Relaxed structures from a DFT study of P at the coincidence interface of Ru(0001) with Ta-terminated WC-type TaN(0001)

They can include metastable forms and reference structures, such as a clean host or a free molecule. Learned potentials proposed many of the starting structures, and made any amorphous part.

A periodic cell (N39PRu95Ta52), relaxed in r2SCAN with the first 42 atoms held:
187
Lattice="10.8172 0 0 -5.4086 9.368 0 -5.4086 3.1227 23.8692" pbc="T T T"
Ru -0.046 1.542 0.071
Ru 8.016 1.461 0.108
Ru 2.66 1.69 0.108
Ru -1.348 3.868 0.1
Ru 1.404 4 0.096
Ru -2.651 6.147 0.096
Ru -0.004 6.244 0.089
Ru 5.537 6.213 0.108
Ru 2.725 6.268 0.1
Ru -4.056 8.632 0.071
Ru -1.39 8.596 0.1
Ru 1.235 8.585 0.096
Ru 4.089 8.559 0.071
Ru 5.303 1.584 0.248
Ru 6.787 3.802 0.248
Ru 4.124 3.978 0.248
N 0.848 2.87 20.222
N -6.237 6.509 20.219
N -3.352 7.193 20.222
N 2.492 8.669 20.222
N -5.413 9.367 20.196
N -2.526 10.082 20.219
N -7.475 11.509 20.219
N 3.747 3.616 20.254
N -4.156 4.309 20.254
N -1.231 5.017 20.259
N 1.672 5.795 20.259
N -0.453 7.92 20.259
N 0.396 10.807 20.254
Ta 5.404 3.121 21.706
Ta -2.441 3.787 21.707
Ta 0.52 4.522 21.709
Ta 3.342 5.363 21.707
Ta -4.619 5.99 21.709
Ta -1.757 6.651 21.709
Ta 1.225 7.559 21.709
Ta -6.657 8.221 21.673
Ta -3.798 8.862 21.673
Ta -0.914 9.583 21.707
Ta -8.734 10.367 21.709
Ta -5.783 11.017 21.673
Ta -2.886 11.743 21.709
Ru -0.018 4.684 2.224
Ru -1.373 7.035 2.222
Ru 1.342 7.031 2.222
Ru -5.425 9.374 2.237
Ru -1.394 2.311 2.252
Ru 6.736 2.304 2.326
Ru 1.306 2.356 2.264
Ru 4.006 2.375 2.324
Ru -2.708 4.671 2.272
Ru 2.699 4.709 2.272
Ru 5.431 4.707 2.325
Ru 4.081 7.028 2.261
Ru -4.053 7.053 2.264
Ru 2.696 9.343 2.27
Ru -2.739 9.413 2.255
Ru -0.039 9.371 2.272
Ru -0.029 6.254 4.346
Ru -0.035 1.572 4.372
Ru 2.662 1.581 4.388
Ru 5.371 1.567 4.415
Ru 8.087 1.552 4.384
Ru -1.38 3.904 4.364
Ru 1.321 3.919 4.365
Ru 4.033 3.925 4.42
Ru 6.741 3.905 4.412
Ru -2.724 6.259 4.366
Ru 2.684 6.258 4.374
Ru 5.397 6.27 4.387
Ru -4.076 8.607 4.378
Ru -1.385 8.601 4.373
Ru 1.325 8.584 4.367
Ru 4.038 8.589 4.375
Ru -1.405 2.347 6.536
Ru 1.299 2.362 6.538
Ru -2.75 4.712 6.531
Ru -0.058 4.689 6.511
Ru 2.662 4.693 6.529
Ru 5.369 4.713 6.549
Ru 1.325 7.029 6.513
Ru 4.028 7.035 6.549
Ru -4.094 7.056 6.545
Ru -1.394 7.057 6.507
Ru -5.432 9.391 6.518
Ru -2.741 9.401 6.544
Ru -0.015 9.38 6.528
Ru 2.673 9.369 6.539
Ru 4.019 2.357 6.557
Ru 6.727 2.354 6.551
Ru -0.067 1.579 8.649
Ru -1.449 3.901 8.624
Ru 1.262 3.911 8.624
Ru -2.761 6.308 8.634
Ru -0.067 6.25 8.575
Ru 1.346 8.557 8.628
Ru 4.062 8.607 8.623
Ru -1.367 8.651 8.617
Ru 8.058 1.531 8.66
Ru 2.638 1.606 8.67
Ru 5.385 1.575 8.677
Ru 4.012 3.918 8.678
Ru 6.705 3.935 8.664
Ru 2.682 6.233 8.665
Ru 5.365 6.303 8.7
Ru -4.088 8.642 8.661
Ru -0.194 4.715 10.697
Ru 1.24 6.891 10.712
P 3.995 6.874 10.721
Ru -1.345 7.133 10.655
Ru -1.49 2.317 10.811
Ru 1.18 2.414 10.829
Ru 4.061 2.377 10.821
Ru 6.682 2.403 10.837
Ru 2.598 4.585 10.799
Ru -2.823 4.779 10.762
Ru -5.379 9.443 10.839
Ru 0.109 9.363 10.78
Ru -2.68 9.473 10.816
Ru 5.37 4.652 10.859
Ru -4.008 7.13 10.896
Ru 2.753 9.071 10.875
Ta -6.616 8.164 13.04
Ta 2.123 10.357 13.042
Ta 2.533 2.354 13.072
Ta 5.412 3.111 13.103
Ta -2.393 3.782 13.062
Ta 0.549 4.525 13.08
Ta 3.373 5.38 13.054
Ta -4.538 5.941 13.099
Ta -1.701 6.62 13.079
Ta 1.254 7.571 13.099
Ta -3.768 8.843 13.094
Ta -0.893 9.576 13.071
Ta -5.753 11.006 13.084
N 3.76 3.608 14.527
N -4.128 4.288 14.539
N -1.195 5.004 14.536
N 1.696 5.788 14.529
N -0.421 7.905 14.526
N 2.532 8.664 14.54
N 0.421 10.796 14.527
N -2.041 2.131 14.551
N 0.869 2.858 14.556
N 4.612 6.491 14.554
N -3.316 7.172 14.564
N -5.393 9.347 14.556
N -2.506 10.064 14.562
Ta 3.347 5.285 15.948
Ta -6.642 8.159 15.944
Ta 2.091 10.319 15.943
Ta 2.512 2.397 15.953
Ta 5.421 3.11 15.955
Ta -2.471 3.82 15.952
Ta 0.442 4.556 15.952
Ta -4.555 5.986 15.961
Ta -1.646 6.705 15.953
Ta 1.261 7.443 15.953
Ta -3.731 8.87 15.959
Ta -0.828 9.596 15.951
Ta -5.805 11.037 15.954
N 0.848 2.882 17.389
N 3.755 3.603 17.39
N -4.146 4.308 17.394
N -1.231 5.031 17.393
N 1.676 5.764 17.391
N -6.23 6.478 17.386
N -3.314 7.187 17.391
N -0.413 7.917 17.393
N 2.499 8.643 17.384
N -5.401 9.358 17.382
N -2.487 10.082 17.389
N 0.419 10.799 17.39
N -7.481 11.519 17.386
Ta 5.412 3.117 18.832
Ta -2.486 3.831 18.828
Ta 0.428 4.564 18.833
Ta 3.334 5.29 18.827
Ta -4.57 5.994 18.827
Ta -1.661 6.711 18.833
Ta 1.244 7.447 18.831
Ta -6.657 8.165 18.81
Ta -3.743 8.878 18.813
Ta -0.839 9.601 18.828
Ta -8.741 10.323 18.822
Ta -5.818 11.045 18.812
Ta -2.907 11.772 18.825

A periodic cell (N39PRu95Ta52), relaxed in r2SCAN with the first 42 atoms held:
187
Lattice="10.8172 0 0 -5.4086 9.368 0 -5.4086 3.1227 23.8692" pbc="T T T"
Ru -0.046 1.542 0.071
Ru 8.016 1.461 0.108
Ru 2.66 1.69 0.108
Ru -1.348 3.868 0.1
Ru 1.404 4 0.096
Ru -2.651 6.147 0.096
Ru -0.004 6.244 0.089
Ru 5.537 6.213 0.108
Ru 2.725 6.268 0.1
Ru -4.056 8.632 0.071
Ru -1.39 8.596 0.1
Ru 1.235 8.585 0.096
Ru 4.089 8.559 0.071
Ru 5.303 1.584 0.248
Ru 6.787 3.802 0.248
Ru 4.124 3.978 0.248
N 0.848 2.87 20.222
N -6.237 6.509 20.219
N -3.352 7.193 20.222
N 2.492 8.669 20.222
N -5.413 9.367 20.196
N -2.526 10.082 20.219
N -7.475 11.509 20.219
N 3.747 3.616 20.254
N -4.156 4.309 20.254
N -1.231 5.017 20.259
N 1.672 5.795 20.259
N -0.453 7.92 20.259
N 0.396 10.807 20.254
Ta 5.404 3.121 21.706
Ta -2.441 3.787 21.707
Ta 0.52 4.522 21.709
Ta 3.342 5.363 21.707
Ta -4.619 5.99 21.709
Ta -1.757 6.651 21.709
Ta 1.225 7.559 21.709
Ta -6.657 8.221 21.673
Ta -3.798 8.862 21.673
Ta -0.914 9.583 21.707
Ta -8.734 10.367 21.709
Ta -5.783 11.017 21.673
Ta -2.886 11.743 21.709
Ru 0.002 4.678 2.226
Ru -1.351 7.029 2.231
Ru 1.364 7.027 2.22
Ru -5.401 9.365 2.238
Ru -1.372 2.308 2.252
Ru 1.327 2.35 2.27
Ru 6.761 2.301 2.326
Ru 4.028 2.366 2.323
Ru -2.684 4.663 2.278
Ru 2.72 4.703 2.269
Ru 5.458 4.7 2.321
Ru -4.026 7.047 2.262
Ru 4.11 7.022 2.252
Ru 2.718 9.336 2.259
Ru -2.718 9.407 2.253
Ru -0.018 9.367 2.272
Ru 0.014 6.247 4.341
Ru 8.123 1.536 4.377
Ru 0.007 1.553 4.369
Ru 2.701 1.568 4.385
Ru 5.416 1.559 4.412
Ru -1.339 3.891 4.389
Ru 1.359 3.91 4.359
Ru 4.077 3.911 4.41
Ru 6.787 3.893 4.412
Ru -2.682 6.249 4.369
Ru 2.732 6.249 4.361
Ru 5.44 6.257 4.39
Ru -4.04 8.593 4.376
Ru -1.345 8.594 4.369
Ru 1.365 8.579 4.361
Ru 4.077 8.578 4.381
Ru -1.338 2.322 6.515
Ru 1.359 2.338 6.532
Ru 4.072 2.333 6.545
Ru -2.675 4.692 6.53
Ru 0.007 4.684 6.503
Ru 2.726 4.678 6.512
Ru -4.02 7.033 6.546
Ru 1.401 7.021 6.493
Ru 4.094 7.017 6.538
Ru -1.332 7.053 6.503
Ru -5.387 9.366 6.536
Ru -2.686 9.38 6.533
Ru 0.034 9.365 6.531
Ru 6.789 2.339 6.556
Ru 5.439 4.682 6.557
Ru 2.728 9.358 6.552
P -1.505 3.722 8.498
Ru 1.352 3.868 8.592
Ru 2.76 6.212 8.626
Ru 0.032 6.303 8.555
Ru 1.397 8.53 8.631
Ru -1.319 8.631 8.637
Ru 0.006 1.541 8.663
Ru 8.121 1.522 8.712
Ru 2.69 1.58 8.665
Ru 5.445 1.565 8.674
Ru 4.055 3.879 8.656
Ru 6.808 3.902 8.693
Ru 5.465 6.248 8.669
Ru -2.651 6.307 8.665
Ru -4.035 8.606 8.663
Ru 4.094 8.564 8.666
Ru -0.296 4.633 10.443
Ru 2.674 4.587 10.743
Ru 1.376 6.827 10.705
Ru -1.208 7.111 10.726
Ru 4.105 2.332 10.823
Ru 1.237 2.408 10.828
Ru 6.727 2.373 10.847
Ru 5.359 4.616 10.799
Ru 4.126 6.947 10.817
Ru -3.96 7.115 10.819
Ru 2.71 9.199 10.841
Ru -5.412 9.359 10.844
Ru -2.663 9.438 10.825
Ru 0.102 9.373 10.77
Ru -1.428 2.354 10.93
Ru -2.823 4.814 10.902
Ta 0.489 4.548 12.965
Ta 2.493 2.375 13.064
Ta 5.377 3.115 13.098
Ta -2.489 3.798 13.102
Ta 3.303 5.375 13.062
Ta -4.646 5.997 13.069
Ta -1.797 6.672 13.101
Ta 1.191 7.564 13.078
Ta -6.681 8.213 13.097
Ta -3.81 8.862 13.095
Ta -0.928 9.58 13.072
Ta 2.073 10.361 13.076
Ta -5.797 10.992 13.097
N 0.826 2.887 14.525
N 3.724 3.62 14.525
N -4.177 4.315 14.538
N -1.255 5.027 14.514
N 1.635 5.796 14.501
N -0.474 7.917 14.532
N 0.38 10.808 14.534
N -2.081 2.137 14.566
N 4.552 6.511 14.56
N -3.381 7.195 14.57
N 2.474 8.67 14.562
N -5.43 9.36 14.585
N -2.543 10.081 14.557
Ta 2.478 2.412 15.947
Ta 0.402 4.57 15.92
Ta 3.308 5.294 15.945
Ta 1.219 7.45 15.948
Ta 5.388 3.123 15.955
Ta -2.508 3.833 15.959
Ta -4.598 5.999 15.957
Ta -1.686 6.717 15.956
Ta -6.681 8.169 15.964
Ta -3.767 8.884 15.964
Ta -0.863 9.608 15.953
Ta 2.055 10.327 15.958
Ta -5.837 11.051 15.959
N 0.824 2.895 17.381
N 3.73 3.611 17.389
N -4.172 4.318 17.393
N -1.253 5.039 17.388
N 1.646 5.769 17.382
N -6.257 6.483 17.39
N -3.342 7.195 17.393
N -0.438 7.923 17.393
N 2.47 8.648 17.391
N -5.423 9.368 17.389
N -2.511 10.092 17.389
N 0.393 10.809 17.393
N -7.504 11.528 17.391
Ta 5.398 3.122 18.832
Ta -2.498 3.835 18.829
Ta 0.415 4.567 18.825
Ta 3.319 5.293 18.825
Ta -4.583 5.998 18.827
Ta -1.674 6.714 18.833
Ta 1.229 7.449 18.831
Ta -6.67 8.169 18.815
Ta -3.755 8.883 18.815
Ta -0.852 9.605 18.828
Ta -8.754 10.328 18.827
Ta -5.829 11.051 18.813
Ta -2.919 11.777 18.822

A periodic cell (N39PRu95Ta52), relaxed in r2SCAN with the first 42 atoms held:
187
Lattice="10.8172 0 0 -5.4086 9.368 0 -5.4086 3.1227 23.8692" pbc="T T T"
Ru -0.046 1.542 0.071
Ru 8.016 1.461 0.108
Ru 2.66 1.69 0.108
Ru -1.348 3.868 0.1
Ru 1.404 4 0.096
Ru -2.651 6.147 0.096
Ru -0.004 6.244 0.089
Ru 5.537 6.213 0.108
Ru 2.725 6.268 0.1
Ru -4.056 8.632 0.071
Ru -1.39 8.596 0.1
Ru 1.235 8.585 0.096
Ru 4.089 8.559 0.071
Ru 5.303 1.584 0.248
Ru 6.787 3.802 0.248
Ru 4.124 3.978 0.248
N 0.848 2.87 20.222
N -6.237 6.509 20.219
N -3.352 7.193 20.222
N 2.492 8.669 20.222
N -5.413 9.367 20.196
N -2.526 10.082 20.219
N -7.475 11.509 20.219
N 3.747 3.616 20.254
N -4.156 4.309 20.254
N -1.231 5.017 20.259
N 1.672 5.795 20.259
N -0.453 7.92 20.259
N 0.396 10.807 20.254
Ta 5.404 3.121 21.706
Ta -2.441 3.787 21.707
Ta 0.52 4.522 21.709
Ta 3.342 5.363 21.707
Ta -4.619 5.99 21.709
Ta -1.757 6.651 21.709
Ta 1.225 7.559 21.709
Ta -6.657 8.221 21.673
Ta -3.798 8.862 21.673
Ta -0.914 9.583 21.707
Ta -8.734 10.367 21.709
Ta -5.783 11.017 21.673
Ta -2.886 11.743 21.709
Ru -1.382 2.303 2.249
Ru -0.006 4.678 2.226
Ru -1.357 7.028 2.227
Ru 1.353 7.022 2.226
Ru 4.098 7.019 2.249
Ru -5.412 9.365 2.239
Ru -2.726 9.405 2.249
Ru 1.318 2.349 2.263
Ru 6.75 2.296 2.322
Ru 4.02 2.367 2.322
Ru -2.695 4.662 2.277
Ru 2.711 4.701 2.276
Ru 5.447 4.696 2.322
Ru -4.036 7.044 2.263
Ru 2.708 9.334 2.263
Ru -0.026 9.363 2.276
Ru 8.113 1.536 4.382
Ru -0.013 1.553 4.373
Ru 2.683 1.565 4.382
Ru 5.396 1.553 4.411
Ru -1.359 3.885 4.365
Ru 1.345 3.904 4.366
Ru 4.056 3.91 4.411
Ru 6.767 3.891 4.412
Ru -2.699 6.241 4.366
Ru -0.002 6.24 4.366
Ru 2.716 6.244 4.364
Ru 5.422 6.254 4.383
Ru -4.057 8.595 4.373
Ru -1.364 8.592 4.365
Ru 1.346 8.575 4.364
Ru 4.063 8.575 4.374
Ru -1.368 2.321 6.532
Ru 1.338 2.337 6.544
Ru 4.047 2.333 6.547
Ru 6.767 2.331 6.546
Ru -2.713 4.682 6.528
Ru -0.018 4.669 6.501
Ru 2.704 4.671 6.529
Ru 5.408 4.689 6.546
Ru -4.05 7.032 6.543
Ru -1.352 7.039 6.503
Ru 1.37 7.013 6.498
Ru 4.075 7.015 6.533
Ru -5.411 9.363 6.538
Ru -2.711 9.382 6.533
Ru 0.006 9.368 6.529
Ru 2.708 9.35 6.545
P 0.017 6.241 8.373
Ru -1.418 3.856 8.647
Ru 1.333 3.897 8.628
Ru -2.699 6.254 8.627
Ru 1.359 8.562 8.632
Ru -1.354 8.654 8.649
Ru -0.028 1.544 8.666
Ru 8.108 1.522 8.67
Ru 2.677 1.573 8.669
Ru 5.419 1.552 8.666
Ru 4.049 3.888 8.666
Ru 6.754 3.908 8.665
Ru 2.766 6.205 8.651
Ru 5.44 6.252 8.668
Ru -4.053 8.611 8.666
Ru 4.079 8.563 8.667
Ru -0.099 4.787 10.605
Ru 1.308 6.876 10.625
Ru -1.204 7.041 10.604
Ru -1.435 2.329 10.829
Ru 4.097 2.344 10.821
Ru 1.258 2.378 10.821
Ru 6.731 2.367 10.821
Ru 2.674 4.594 10.795
Ru 5.393 4.637 10.822
Ru -2.761 4.745 10.795
Ru 4.107 6.953 10.829
Ru -3.971 7.08 10.82
Ru 2.714 9.26 10.823
Ru -5.41 9.362 10.848
Ru -2.668 9.433 10.83
Ru 0.084 9.373 10.801
Ta 0.511 4.497 13.034
Ta -1.777 6.676 13.033
Ta 1.255 7.57 13.04
Ta 2.518 2.37 13.076
Ta 5.404 3.124 13.095
Ta -2.445 3.799 13.084
Ta 3.333 5.356 13.082
Ta -4.622 6 13.075
Ta -6.653 8.222 13.095
Ta -3.801 8.867 13.096
Ta -0.9 9.586 13.086
Ta 2.093 10.368 13.076
Ta -5.784 11.014 13.096
N 3.745 3.615 14.533
N -4.157 4.314 14.533
N -1.232 5.031 14.507
N 1.662 5.791 14.509
N -0.443 7.917 14.509
N 0.4 10.809 14.534
N -2.063 2.144 14.563
N 0.847 2.868 14.553
N 4.578 6.512 14.563
N -3.355 7.198 14.553
N 2.496 8.671 14.556
N -5.413 9.368 14.585
N -2.527 10.079 14.563
Ta 0.418 4.571 15.937
Ta -1.666 6.716 15.936
Ta 1.235 7.449 15.939
Ta 2.494 2.407 15.956
Ta 5.405 3.123 15.956
Ta -2.493 3.837 15.952
Ta 3.326 5.294 15.952
Ta -4.577 6 15.955
Ta -6.664 8.17 15.963
Ta -3.75 8.883 15.963
Ta -0.846 9.605 15.953
Ta 2.071 10.328 15.956
Ta -5.824 11.051 15.963
N 0.835 2.893 17.388
N 3.743 3.61 17.392
N -4.16 4.318 17.392
N -1.245 5.042 17.385
N 1.658 5.772 17.386
N -6.244 6.484 17.391
N -3.327 7.195 17.388
N -0.426 7.921 17.386
N 2.48 8.648 17.388
N -5.412 9.368 17.389
N -2.5 10.09 17.391
N 0.405 10.807 17.393
N -7.494 11.53 17.391
Ta 5.405 3.122 18.833
Ta -2.493 3.836 18.827
Ta 0.42 4.568 18.828
Ta 3.326 5.293 18.827
Ta -4.576 5.998 18.825
Ta -1.668 6.715 18.828
Ta 1.235 7.45 18.829
Ta -6.665 8.169 18.815
Ta -3.749 8.882 18.815
Ta -0.846 9.604 18.827
Ta -8.748 10.327 18.826
Ta -5.824 11.05 18.815
Ta -2.913 11.776 18.825

A periodic cell (N39PRu96Ta52), relaxed in r2SCAN with the first 42 atoms held:
188
Lattice="10.8172 0 0 -5.4086 9.368 0 -5.4086 3.1227 23.8692" pbc="T T T"
Ru -0.046 1.542 0.071
Ru 8.016 1.461 0.108
Ru 2.66 1.69 0.108
Ru -1.348 3.868 0.1
Ru 1.404 4 0.096
Ru -2.651 6.147 0.096
Ru -0.004 6.244 0.089
Ru 5.537 6.213 0.108
Ru 2.725 6.268 0.1
Ru -4.056 8.632 0.071
Ru -1.39 8.596 0.1
Ru 1.235 8.585 0.096
Ru 4.089 8.559 0.071
Ru 5.303 1.584 0.248
Ru 6.787 3.802 0.248
Ru 4.124 3.978 0.248
N 0.848 2.87 20.222
N -6.237 6.509 20.219
N -3.352 7.193 20.222
N 2.492 8.669 20.222
N -5.413 9.367 20.196
N -2.526 10.082 20.219
N -7.475 11.509 20.219
N 3.747 3.616 20.254
N -4.156 4.309 20.254
N -1.231 5.017 20.259
N 1.672 5.795 20.259
N -0.453 7.92 20.259
N 0.396 10.807 20.254
Ta 5.404 3.121 21.706
Ta -2.441 3.787 21.707
Ta 0.52 4.522 21.709
Ta 3.342 5.363 21.707
Ta -4.619 5.99 21.709
Ta -1.757 6.651 21.709
Ta 1.225 7.559 21.709
Ta -6.657 8.221 21.673
Ta -3.798 8.862 21.673
Ta -0.914 9.583 21.707
Ta -8.734 10.367 21.709
Ta -5.783 11.017 21.673
Ta -2.886 11.743 21.709
Ru -1.383 2.303 2.239
Ru -0.006 4.676 2.213
Ru -1.361 7.03 2.214
Ru 1.355 7.026 2.214
Ru 4.098 7.021 2.238
Ru -5.413 9.367 2.224
Ru -2.728 9.408 2.238
Ru 1.318 2.35 2.251
Ru 6.752 2.296 2.307
Ru 4.016 2.368 2.307
Ru -2.695 4.663 2.262
Ru 2.711 4.704 2.262
Ru 5.447 4.701 2.308
Ru -4.039 7.047 2.253
Ru 2.708 9.336 2.252
Ru -0.027 9.365 2.262
Ru -1.354 3.887 4.348
Ru 1.34 3.901 4.345
Ru -0.004 6.243 4.318
Ru -2.703 6.251 4.345
Ru 2.714 6.252 4.348
Ru -1.368 8.592 4.347
Ru 1.353 8.577 4.345
Ru 8.111 1.539 4.366
Ru -0.013 1.557 4.351
Ru 2.682 1.569 4.365
Ru 5.394 1.562 4.388
Ru 4.062 3.911 4.389
Ru 6.761 3.89 4.389
Ru 5.421 6.256 4.367
Ru -4.057 8.597 4.351
Ru 4.061 8.578 4.352
Ru -1.368 2.325 6.512
Ru 1.332 2.329 6.519
Ru 4.051 2.337 6.524
Ru 6.761 2.341 6.524
Ru -2.719 4.692 6.466
Ru -0.017 4.671 6.473
Ru 2.698 4.669 6.466
Ru 5.404 4.687 6.523
Ru -4.06 7.045 6.519
Ru -1.358 7.043 6.473
Ru 1.366 7.019 6.473
Ru 4.073 7.022 6.513
Ru -5.412 9.367 6.507
Ru -2.714 9.386 6.512
Ru 0.011 9.373 6.466
Ru 2.72 9.357 6.519
Ru -0.003 6.244 8.534
Ru -0.029 1.546 8.639
Ru 8.109 1.534 8.648
Ru 2.68 1.573 8.647
Ru 5.417 1.555 8.647
Ru -1.433 3.88 8.564
Ru 1.347 3.875 8.557
Ru 4.045 3.894 8.647
Ru 6.756 3.914 8.647
Ru 2.76 6.186 8.564
Ru -2.729 6.259 8.557
Ru 5.429 6.255 8.647
Ru -4.058 8.615 8.638
Ru 1.373 8.596 8.558
Ru 4.079 8.571 8.638
Ru -1.334 8.665 8.564
Ru -0.05 4.483 10.531
Ru 1.547 7.082 10.532
Ru -1.504 7.166 10.531
Ru -1.449 2.349 10.809
Ru 4.083 2.363 10.796
Ru 6.724 2.356 10.796
Ru 2.657 4.587 10.782
Ru 5.41 4.646 10.797
Ru -2.765 4.769 10.781
Ru 4.095 6.938 10.81
Ru -5.41 9.367 10.803
Ru -2.652 9.444 10.81
Ru 0.103 9.373 10.784
Ru 1.244 2.359 10.88
Ru -3.991 7.105 10.876
Ru 2.738 9.267 10.876
P -0.003 6.244 11.738
Ta 2.56 2.351 13.091
Ta 5.405 3.122 13.095
Ta -2.455 3.802 13.085
Ta 0.545 4.381 13.147
Ta 3.335 5.341 13.085
Ta -4.658 5.971 13.091
Ta -1.892 6.699 13.147
Ta 1.335 7.651 13.148
Ta -6.633 8.21 13.097
Ta -3.803 8.888 13.097
Ta -0.892 9.588 13.086
Ta 2.086 10.41 13.091
Ta -5.804 11 13.097
N 3.75 3.608 14.549
N -4.164 4.312 14.549
N 0.402 10.813 14.549
N -2.064 2.147 14.58
N 0.85 2.833 14.6
N -1.256 5.02 14.557
N 1.682 5.772 14.557
N 4.573 6.509 14.58
N -3.385 7.21 14.599
N -0.438 7.94 14.557
N 2.523 8.689 14.6
N -5.413 9.367 14.597
N -2.522 10.075 14.58
Ta 2.501 2.398 15.974
Ta 5.405 3.121 15.965
Ta -2.496 3.837 15.967
Ta 0.419 4.566 15.974
Ta 3.326 5.289 15.968
Ta -4.587 5.998 15.974
Ta -1.669 6.717 15.974
Ta 1.238 7.449 15.974
Ta -6.66 8.171 15.977
Ta -3.754 8.884 15.977
Ta -0.842 9.605 15.968
Ta 2.074 10.336 15.974
Ta -5.824 11.044 15.977
N 0.836 2.887 17.405
N 3.744 3.608 17.403
N -4.161 4.316 17.403
N -1.247 5.04 17.403
N 1.66 5.77 17.404
N -6.246 6.483 17.402
N -3.331 7.195 17.405
N -0.425 7.922 17.404
N 2.483 8.65 17.405
N -5.413 9.367 17.4
N -2.499 10.087 17.402
N 0.405 10.808 17.403
N -7.493 11.53 17.402
Ta 5.405 3.121 18.839
Ta -2.494 3.835 18.836
Ta 0.421 4.566 18.841
Ta 3.327 5.292 18.836
Ta -4.577 5.997 18.834
Ta -1.669 6.715 18.841
Ta 1.236 7.45 18.841
Ta -6.664 8.169 18.822
Ta -3.749 8.881 18.822
Ta -0.845 9.604 18.836
Ta -8.748 10.328 18.834
Ta -5.824 11.05 18.822
Ta -2.912 11.775 18.834
